Relaxed point defects in SrSnO3 (Pnma)

Each is one defect in a periodic cell, named by the atoms that it adds and removes. Nearby atoms may have rearranged, and its site needn't be the most stable one. Unless it was free, the lattice is the bulk crystal's, which may come from another functional.

Sn in place of one O atom (O47Sn17Sr16, charge +4), loosely relaxed in r2SCAN:
80
Lattice="0 0 11.4397 -5.7298 -8.0887 5.7199 5.7298 -8.0887 5.7199" pbc="T T T"
Sn 0.021 -4.041 2.857
O -0.034 -2.068 3.288
O 1.701 -4.25 4.059
O -1.304 -4.564 4.733
Sr 0.749 -6.067 5.365
Sr -0.076 -1.943 5.76
O 3.045 -6.065 5.987
Sn -1.851 -6.062 6.342
O 1.247 -8.261 6.911
O 1.247 -3.871 6.914
O -4.522 -8.524 6.974
O -1.751 -8.311 7.324
O 4.139 -8.327 7.334
O -1.754 -3.83 7.322
O -0.374 -6.067 7.804
Sr 2.697 -10.036 8.41
Sn -0.038 -8.069 8.535
Sn -0.038 -4.064 8.535
Sn -0.005 -12.111 8.571
Sr -3.009 -10.16 8.625
Sn 5.714 -8.106 8.597
Sr 3.073 -6.065 8.572
Sn -0.006 -0.02 8.571
O 0.075 -10.072 8.904
O 0.069 -2.06 8.899
Sr -2.967 -6.067 9.076
O 1.524 -7.663 9.787
O 1.523 -4.465 9.788
O 1.602 -12.454 9.881
O -4.204 -7.969 9.929
O 4.427 -7.678 10.13
O -1.217 -12.31 10.177
O -1.294 -7.772 10.161
O -1.295 -4.361 10.158
O 3.03 -9.94 10.849
O -2.776 -10.09 11.162
Sr 0.03 -14.155 11.385
Sn -2.788 -12.094 11.437
Sn 2.711 -11.768 11.39
Sr -0.215 -10.018 11.434
Sn 2.839 -8.008 11.399
Sn 2.839 -4.122 11.4
Sr -0.211 -2.112 11.433
Sn -2.87 -8.091 11.486
Sr 0.124 -6.065 11.469
O -3.002 -6.066 11.717
O 2.749 -6.065 11.885
O 1.207 -11.691 12.693
O 1.242 -8.387 12.659
O 1.244 -3.744 12.661
O -4.43 -8.36 12.763
O 4.136 -8.365 12.992
O -1.589 -11.891 13.052
O -1.629 -8.271 13.12
O -1.627 -3.861 13.118
O 0.195 -14.154 13.908
Sr -3.035 -10.184 14.131
O -0.013 -6.066 14.068
Sn -0.016 -12.113 14.317
Sr 2.721 -10.06 14.345
Sn 0.021 -8.091 14.297
Sr -2.788 -6.067 14.265
Sr 3.108 -6.065 14.298
O -0.031 -10.064 14.73
O 1.703 -7.881 15.496
O -4.128 -7.77 15.601
O 1.525 -12.253 15.651
O -1.305 -12.542 15.848
O 4.515 -7.911 15.9
O -1.301 -7.567 16.173
O -2.701 -10.278 16.57
O 2.957 -10.13 16.88
Sn -3.015 -8.448 17.112
Sr 0.064 -14.153 17.192
Sn 2.86 -12.129 17.206
Sr -0.076 -10.188 17.201
Sn 2.943 -8.127 17.157
O 1.301 -11.859 18.484
O -1.592 -11.855 18.71
O -0.048 -14.154 19.709

Sn in place of one O atom (O47Sn17Sr16, charge +6), loosely relaxed in r2SCAN:
80
Lattice="0 0 11.4397 -5.7298 -8.0887 5.7199 5.7298 -8.0887 5.7199" pbc="T T T"
O -0.161 -2.075 3.221
O 1.689 -4.147 3.985
O -1.455 -4.732 4.949
Sr 0.762 -6.064 5.048
Sr 0.006 -1.848 5.681
O 2.964 -6.065 5.904
Sn -1.47 -6.069 6.528
O 1.137 -8.331 6.853
O 1.135 -3.805 6.851
O -4.569 -8.593 6.983
O 4.089 -8.241 7.339
O -2.033 -7.774 7.472
O -2.024 -4.356 7.471
O 0.017 -6.068 7.878
Sr 2.764 -10.047 8.447
Sr 3.053 -6.065 8.546
Sn -0.025 -12.115 8.572
Sn 0.028 -8.07 8.583
Sn 5.706 -8.1 8.58
Sn 0.025 -4.062 8.58
Sr -2.923 -10.127 8.655
O -0.115 -10.054 8.831
O -0.11 -2.077 8.826
Sr -3.058 -6.064 9.148
O 1.619 -7.769 9.757
O 1.616 -4.363 9.757
O 1.533 -12.454 9.931
O -4.223 -8.064 9.952
O 4.461 -7.684 10.127
O -1.277 -12.271 10.163
O -1.263 -7.771 10.175
O -1.265 -4.359 10.174
O 3.157 -10.009 10.937
O -2.773 -10.078 11.209
Sr -0.115 -14.156 11.362
Sn -2.848 -12.081 11.447
Sn 2.648 -11.805 11.427
Sr -0.247 -10.062 11.38
Sn 2.89 -8.029 11.382
Sr 0.167 -6.064 11.439
Sn 2.889 -4.102 11.38
Sr -0.248 -2.072 11.375
Sn -2.867 -8.079 11.507
Sn -2.868 -4.052 11.508
O -3.055 -6.065 11.699
O 2.741 -6.065 11.829
O 1.24 -8.411 12.535
O 1.242 -3.718 12.533
O 1.17 -11.62 12.713
O -4.401 -8.349 12.819
O 4.131 -8.317 12.993
O -1.637 -11.975 13.055
O -1.645 -8.2 13.15
O -1.642 -3.93 13.146
O 0.261 -14.154 13.882
Sn 0.095 -8.139 14.142
O 0.047 -6.064 14.078
Sn 0.097 -3.989 14.138
Sr -2.97 -10.173 14.165
Sr 3.142 -6.065 14.24
Sn -0.025 -12.119 14.301
Sn 5.705 -8.104 14.291
Sr -2.811 -6.065 14.298
Sr 2.802 -10.091 14.373
O -0.155 -10.056 14.662
O 1.689 -7.981 15.425
O -4.193 -7.766 15.646
O 1.5 -12.162 15.68
O -1.273 -12.538 15.842
O 4.455 -7.951 15.886
O -1.446 -7.411 16.39
O -2.574 -10.212 16.654
O 2.956 -10.142 16.926
Sr 0.006 -10.282 17.122
Sn -3.082 -8.417 17.144
Sr 0.038 -14.153 17.227
Sn 2.882 -8.139 17.167
O 1.332 -11.867 18.545
O -1.596 -11.902 18.708
O -0.065 -14.154 19.746

Sn in place of one O atom (O47Sn17Sr16, charge +3, atomic moments summing to 0.9 μB), loosely relaxed in r2SCAN:
80
Lattice="0 0 11.4397 -5.7298 -8.0887 5.7199 5.7298 -8.0887 5.7199" pbc="T T T"
Sn 0.02 -4.016 2.903
O 0.232 -1.963 3.425
O 1.607 -4.374 4.124
O -1.258 -4.277 4.535
Sr 0.219 -6.073 5.679
O -3.054 -6.088 6.03
O 2.916 -6.055 6.008
Sr -0.431 -2.335 6.096
O -4.584 -8.377 6.757
O 1.205 -8.301 6.887
O 1.286 -3.881 7.034
O 3.957 -8.522 7.291
O -1.694 -3.912 7.409
O -1.726 -8.267 7.454
Sn 5.554 -7.93 8.196
O -0.003 -6.076 8.205
Sr -2.791 -10.322 8.397
Sr -2.661 -6.026 8.546
Sr 2.863 -5.935 8.501
Sn 0.041 -12.101 8.566
Sr 2.681 -10.139 8.604
Sn 0.047 -8.07 8.561
Sn -0.028 -4.104 8.633
Sn 0 -0.012 8.551
O 0.025 -2.067 8.806
O 0.008 -10.074 8.91
O 1.779 -7.846 9.73
O 1.591 -12.344 9.845
O 1.545 -4.27 9.903
O -1.319 -12.257 10.073
O -1.271 -4.39 10.224
Sn -4.587 -8.561 10.334
O 4.729 -7.9 10.296
O -1.02 -7.721 10.296
O -3.014 -9.995 10.947
Sr 0.078 -14.082 11.217
O 2.883 -10.127 11.151
Sn -2.875 -12.089 11.407
Sn 2.904 -8.079 11.428
Sr -0.157 -2.098 11.359
Sn 2.804 -12.174 11.464
Sr -0.029 -10.116 11.451
Sr 0.309 -5.978 11.481
Sn -2.476 -7.873 11.648
O 2.909 -6.054 11.767
O -2.917 -5.97 12.037
O -4.598 -8.369 12.472
O 1.232 -8.264 12.648
O 1.257 -11.84 12.715
O 1.329 -3.764 12.749
O -1.583 -11.658 12.919
O 4.086 -8.368 13.078
O -1.532 -3.629 13.064
O -1.586 -8.478 13.245
O -0.299 -14.051 13.687
O -0.12 -6.043 13.951
Sr 2.681 -10.096 14.248
Sn -0.024 -12.095 14.262
Sr -3.023 -10.174 14.332
Sn 0.059 -8.064 14.345
Sr 3.029 -6.062 14.318
Sr -2.665 -6.012 14.494
O 0.164 -10.098 14.699
O -4.023 -7.933 15.389
O 1.672 -7.765 15.499
O 1.526 -12.576 15.604
O -1.373 -12.386 15.748
O 4.533 -7.896 15.922
O -1.184 -7.805 15.988
O 2.885 -10.129 16.702
O -2.727 -10.11 16.856
Sn -2.853 -12.119 17.13
Sn -2.857 -8.093 17.136
Sn 2.853 -8.099 17.094
Sn 2.87 -12.105 17.178
Sr -0.094 -10.072 17.159
Sr -0.025 -13.878 17.275
O 1.296 -11.789 18.438
O -1.453 -11.962 18.61
O -0.049 -14.149 19.758

Sn in place of one O atom (O47Sn17Sr16, charge +5, atomic moments summing to 0.7 μB), loosely relaxed in r2SCAN:
80
Lattice="0 0 11.4397 -5.7298 -8.0887 5.7199 5.7298 -8.0887 5.7199" pbc="T T T"
O -0.094 -2.074 3.253
O 1.689 -4.2 4.034
O -1.375 -4.644 4.84
Sr 0.751 -6.067 5.246
Sr -0.037 -1.895 5.715
O 3.011 -6.066 5.951
Sn -1.71 -6.065 6.444
O 1.199 -8.305 6.884
O 1.202 -3.826 6.889
O -4.555 -8.546 6.966
O 4.11 -8.286 7.34
O -1.886 -8.026 7.41
O -1.883 -4.104 7.408
O -0.186 -6.066 7.816
Sr 2.715 -10.04 8.424
Sn -0.024 -12.112 8.565
Sr -2.979 -10.14 8.635
Sn -0.012 -8.058 8.552
Sn 5.706 -8.103 8.587
Sr 3.063 -6.065 8.559
Sn -0.012 -4.074 8.552
O -0.021 -10.058 8.861
O -0.024 -2.074 8.86
Sr -3.01 -6.066 9.116
O 1.559 -7.702 9.778
O 1.557 -4.426 9.782
O 1.561 -12.455 9.891
O -4.213 -8.025 9.934
O 4.439 -7.684 10.127
O -1.251 -12.294 10.165
O -1.278 -7.763 10.176
O -1.28 -4.369 10.174
O 3.078 -9.976 10.885
O -2.767 -10.081 11.18
Sr -0.041 -14.155 11.374
Sn -2.815 -12.084 11.441
Sn 2.672 -11.795 11.395
Sr -0.227 -10.03 11.402
Sn 2.859 -8.019 11.39
Sn 2.858 -4.112 11.391
Sr -0.226 -2.104 11.403
Sn -2.87 -8.084 11.496
Sr 0.147 -6.065 11.459
O -3.045 -6.066 11.701
O 2.754 -6.066 11.865
O 1.242 -8.396 12.61
O 1.244 -3.735 12.615
O 1.179 -11.666 12.691
O -4.422 -8.358 12.783
O 4.131 -8.363 12.984
O -1.615 -11.93 13.056
O -1.64 -8.228 13.14
O -1.639 -3.905 13.138
O 0.229 -14.154 13.904
Sr -3.017 -10.18 14.145
O 0.024 -6.066 14.099
Sn 0.056 -8.109 14.228
Sn 0.054 -4.023 14.23
Sn -0.023 -12.116 14.307
Sn 5.705 -8.109 14.284
Sr -2.803 -6.067 14.28
Sr 3.11 -6.065 14.281
Sr 2.752 -10.081 14.356
O -0.09 -10.056 14.697
O 1.691 -7.931 15.471
O -4.167 -7.77 15.607
O 1.513 -12.199 15.659
O -1.295 -12.535 15.844
O 4.481 -7.929 15.888
O -1.377 -7.484 16.282
O -2.651 -10.244 16.608
O 2.964 -10.14 16.901
Sn -3.059 -8.424 17.115
Sr 0.044 -14.153 17.205
Sn 2.86 -12.138 17.216
Sr -0.036 -10.238 17.157
Sn 2.916 -8.136 17.161
O 1.311 -11.862 18.507
O -1.596 -11.858 18.702
O -0.073 -14.155 19.716

Sn in place of one Sr atom (O48Sn17Sr15, charge +2), loosely relaxed in r2SCAN:
80
Lattice="0 0 11.4397 -5.7298 -8.0887 5.7199 5.7298 -8.0887 5.7199" pbc="T T T"
Sn 0.007 -4.023 2.851
O 0.065 -1.956 3.286
O 1.608 -4.282 4.103
O -1.25 -4.312 4.451
Sr 0.152 -6.065 5.68
Sr -0.166 -2.096 5.767
O -2.937 -6.066 6.028
O 2.798 -6.066 6.04
O -4.442 -8.361 7.001
O 1.279 -8.348 6.968
O 1.281 -3.783 6.971
O 4.109 -8.373 7.343
O -1.614 -8.331 7.32
O -1.612 -3.802 7.317
O -0.013 -6.066 8.207
Sr -3.003 -10.116 8.51
Sr 2.682 -10.124 8.517
Sr -2.657 -6.067 8.523
Sr 2.931 -6.067 8.527
Sn 0.008 -8.086 8.581
Sn 0.008 -4.047 8.581
O 0.054 -10.097 8.961
O 0.053 -2.035 8.96
O 1.569 -12.457 9.785
O 1.664 -7.817 9.821
O 1.662 -4.316 9.824
O -4.248 -7.542 9.961
O -1.243 -12.503 10.099
O -1.307 -7.73 10.173
O -1.31 -4.403 10.169
O 4.652 -7.524 10.392
O -2.737 -10.103 11.002
O 2.966 -10.088 11.012
Sr 0.161 -14.156 11.394
Sn -2.848 -12.131 11.408
Sn 2.862 -12.126 11.408
Sr -0.117 -10.136 11.447
Sr 0.18 -6.066 11.41
Sr -0.118 -1.997 11.448
Sn -2.863 -8.102 11.454
Sn 2.872 -8.057 11.465
Sn 2.873 -4.076 11.465
O -3.264 -6.066 11.907
O 2.657 -6.066 11.901
O 1.29 -11.861 12.724
O -4.468 -8.504 12.659
O 1.239 -8.432 12.687
O 1.242 -3.699 12.689
O -1.616 -3.804 13.047
O -1.62 -11.848 13.061
O 4.088 -8.442 13.052
O -1.619 -8.328 13.051
O -0.136 -14.155 13.849
O -0.035 -6.066 13.928
Sr -3.049 -10.097 14.235
Sr 2.727 -10.105 14.23
Sn 5.723 -8.095 14.208
Sn -0.014 -16.145 14.291
Sn -0.014 -12.165 14.293
Sn 0.007 -8.108 14.291
Sr -2.646 -6.066 14.38
Sr 2.954 -6.066 14.355
O 0.064 -10.177 14.726
O 1.61 -7.851 15.54
O -4.159 -7.764 15.501
O 1.481 -12.679 15.683
O 4.489 -7.72 15.822
O -1.248 -7.821 15.894
O -1.08 -12.7 16.11
O -2.763 -10.134 16.729
O 2.991 -10.118 16.722
Sn 0.359 -14.156 16.913
Sn -2.868 -8.095 17.128
Sn 2.882 -8.09 17.128
Sn 2.866 -12.119 17.174
Sr -0.165 -10.038 17.208
O 1.265 -11.716 18.384
O -1.639 -11.777 18.769
O -0.067 -14.155 19.041
Sn -0.006 -12.125 19.928

Sn in place of one Sr atom (O48Sn17Sr15, charge +1, atomic moments summing to 0.9 μB), loosely relaxed in r2SCAN:
80
Lattice="0 0 11.4397 -5.7298 -8.0887 5.7199 5.7298 -8.0887 5.7199" pbc="T T T"
O 0.079 -1.984 3.265
O 1.614 -4.313 4.093
O -1.248 -4.32 4.453
Sr 0.155 -6.066 5.674
Sr -0.161 -2.052 5.756
O -2.931 -6.066 6.059
O 2.79 -6.066 6.067
O -4.451 -8.374 6.987
O 1.262 -8.362 6.957
O 1.264 -3.769 6.959
O -1.616 -8.351 7.322
O 4.109 -8.384 7.327
O -1.614 -3.782 7.319
O -0.038 -6.066 8.192
Sr -3.005 -10.123 8.509
Sr 2.688 -10.117 8.525
Sn 0.001 -0.001 8.521
Sn 0.003 -8.09 8.575
Sr -2.68 -6.067 8.558
Sr 2.972 -6.067 8.56
Sn 0.003 -4.043 8.575
O 0.055 -10.102 8.966
O 0.055 -2.03 8.965
O 1.587 -12.438 9.814
O 1.639 -7.812 9.816
O 1.637 -4.321 9.818
O -4.218 -7.623 9.921
O -1.246 -12.47 10.136
O -1.292 -7.749 10.17
O -1.294 -4.384 10.167
O 4.56 -7.642 10.27
O -2.762 -10.104 11
O 2.963 -10.095 11.022
Sr 0.164 -14.155 11.385
Sn -2.856 -12.131 11.412
Sn 2.866 -12.127 11.417
Sn -2.867 -8.097 11.447
Sn 2.872 -8.066 11.448
Sr 0.17 -6.066 11.399
Sn 2.872 -4.067 11.448
Sr -0.137 -10.127 11.452
Sr -0.138 -2.006 11.453
O -3.13 -6.066 11.879
O 2.678 -6.066 11.87
O 1.281 -11.848 12.71
O -4.449 -8.49 12.691
O 1.245 -8.417 12.679
O 1.248 -3.715 12.682
O -1.62 -11.837 13.045
O -1.609 -8.365 13.04
O 4.099 -8.417 13.048
O -1.606 -3.767 13.037
O -0.109 -14.155 13.846
O -0.07 -6.066 13.906
Sr -3.043 -10.103 14.244
Sr 2.726 -10.099 14.229
Sn -0.011 -16.16 14.281
Sn -0.011 -12.151 14.282
Sn 0.005 -8.099 14.286
Sr 3.006 -6.066 14.335
Sn 0.005 -4.033 14.286
Sr -2.685 -6.066 14.359
O 0.079 -10.148 14.705
O -4.141 -7.784 15.531
O 1.615 -7.82 15.531
O 1.51 -12.598 15.644
O -1.246 -7.813 15.896
O 4.485 -7.752 15.858
O -1.173 -12.581 15.986
O -2.766 -10.126 16.739
O 2.967 -10.117 16.72
Sn 0.301 -14.155 16.939
Sn -2.864 -8.095 17.137
Sn 2.874 -8.09 17.132
Sn 2.863 -12.125 17.168
Sr -0.16 -10.081 17.196
O 1.284 -11.731 18.415
O -1.628 -11.803 18.765
O -0.034 -14.155 19.349
Sn 0.001 -12.131 19.961
